Relaxed structures from a DFT study of the aqueous cleavage of the Si-Si bond of Si(OH)3-SiH3 (a cluster model of silicon) by water; 2 further explicit waters

They can include metastable forms and fragments. Learned potentials proposed many of the starting structures.

The reactants' complex (12 H, 6 O and 2 Si atoms, singlet), relaxed in B3LYP-D4 in a continuum of water:
20
pbc="F F F"
O 1.12 -0.658 0.78
Si 0.322 -0.972 -0.616
O 0.353 0.47 -1.46
O -1.232 -1.436 -0.375
Si 1.429 -2.681 -1.767
O 0.244 2.873 -0.051
O -2.521 0.082 1.453
O -0.16 1.332 2.139
H 0.745 0.035 1.381
H -0.188 0.536 -2.263
H -1.78 -0.896 0.26
H 2.845 -2.302 -2.014
H 1.405 -3.945 -0.984
H 0.77 -2.924 -3.077
H 1.099 3.327 -0.103
H 0.34 2.077 -0.623
H -1.763 0.615 1.793
H -3.134 0.728 1.07
H 0.008 2.037 1.46
H 0.098 1.703 2.996

The products' complex (12 H, 6 O and 2 Si atoms, singlet), relaxed in B3LYP-D4 in a continuum of water:
20
pbc="F F F"
O 1.878 -0.62 -2.321
Si 0.481 0.053 -1.786
O 0.817 1.326 -0.829
O -0.389 -1.102 -1.036
Si 1.408 -1.461 1.882
O -0.972 2.066 1.1
O -0.275 0.653 -3.116
O -2.34 -0.296 0.617
H 2.436 -1.075 -1.673
H 0.174 1.614 -0.137
H 0.623 -0.214 2.036
H 0.496 -2.616 1.704
H 2.223 -1.674 3.105
H 2.315 -1.349 0.715
H -0.575 2.109 1.985
H -1.978 0.59 0.849
H -0.581 0.029 -3.791
H -1.408 2.923 0.973
H -3.184 -0.118 0.175
H -1.15 -0.837 -0.451

An intermediate (12 H, 6 O and 2 Si atoms, singlet), relaxed in B3LYP-D4 in a continuum of water:
20
pbc="F F F"
O -2.304 1.459 0.456
Si -0.705 1.003 0.14
O -1.279 -0.646 -0.236
O -0.185 2.667 0.498
Si 0.327 1.026 -1.992
O 1.401 -1.784 1.55
O 0.316 -2.691 -0.493
O 0.181 0.383 1.498
H -2.378 2.386 0.723
H -1.995 -0.955 0.343
H 0.739 2.857 0.286
H 1.5 1.947 -2.071
H -0.637 1.513 -3.025
H 0.805 -0.303 -2.477
H 1.018 -2.27 0.684
H 1.142 -2.305 2.33
H 0.867 -2.593 -1.286
H -0.332 -1.913 -0.507
H 0.637 1.077 1.999
H 0.881 -0.856 1.579

An intermediate (12 H, 6 O and 2 Si atoms, singlet), relaxed in B3LYP-D4 in a continuum of water:
20
pbc="F F F"
O 1.164 0.559 -1.382
Si -0.079 -0.804 -0.58
O 0.741 -0.448 0.857
O 0.713 -1.793 -1.678
Si -1.618 -2.445 0.326
O 0.664 2.083 1.983
O 0.803 3.034 -0.556
O -1.208 0.319 -1.101
H 2.106 0.348 -1.276
H 0.535 -1.043 1.593
H 0.425 -2.717 -1.677
H -1.924 -3.561 -0.621
H -2.941 -1.855 0.697
H -1.105 -3.1 1.57
H 0.668 1.161 1.634
H -0.199 2.187 2.412
H 1.585 3.596 -0.666
H 0.746 2.846 0.416
H 1.048 1.516 -1.087
H -2.124 0.119 -0.864

An intermediate (12 H, 6 O and 2 Si atoms, singlet), relaxed in B3LYP-D4 in a continuum of water:
20
pbc="F F F"
O -0.952 1.667 -0.583
Si 0.578 1.47 -0.129
O 1.639 1.199 -1.338
O 1.149 2.701 0.764
Si -2.291 -0.891 -1.987
O 0.62 0.157 0.924
O -1.278 -1.302 1.434
O 2.743 -0.854 1.801
H -1.411 0.894 -1.108
H 1.393 0.598 -2.059
H 1.384 3.538 0.337
H -2.418 -1.994 -0.923
H -1.622 -1.755 -3.046
H -3.72 -0.986 -2.499
H 1.514 -0.251 1.281
H -0.245 -0.474 1.159
H -1.737 -1.515 0.59
H 3.332 -1.136 1.081
H -1.941 -0.852 1.985
H 3.262 -0.214 2.317
